Relaxed crystal structures

TiMoN2 (Pnma), relaxed in r2SCAN:
{"group": "Pnma", "cell": {"a": 4.977, "b": 5.401, "c": 5.744}, "sites": [["Mo", "4c", 0.5802, 0.25, 0.1285], ["Ti", "4c", 0.5848, 0.25, 0.6265], ["N", "8d", 0.2504, 0.0009, 0.1234]]}

TiWN2 (Pnma), relaxed in r2SCAN:
{"group": "Pnma", "cell": {"a": 4.964, "b": 5.451, "c": 5.731}, "sites": [["W", "4c", 0.584, 0.25, 0.128], ["Ti", "4c", 0.5836, 0.25, 0.6261], ["N", "8d", 0.2546, 0.0022, 0.1233]]}

ZrMoN2 (Pnma), relaxed in r2SCAN:
{"group": "Pnma", "cell": {"a": 5.177, "b": 5.603, "c": 6.028}, "sites": [["Mo", "4c", 0.5772, 0.25, 0.1324], ["Zr", "4c", 0.5816, 0.25, 0.6235], ["N", "8d", 0.2587, 0.0049, 0.123]]}

TiMoN2 (Pnma), relaxed in PBEsol:
{"group": "Pnma", "cell": {"a": 4.955, "b": 5.343, "c": 5.717}, "sites": [["Mo", "4c", 0.5812, 0.25, 0.1278], ["Ti", "4c", 0.5839, 0.25, 0.6262], ["N", "8d", 0.251, 0.0011, 0.1235]]}
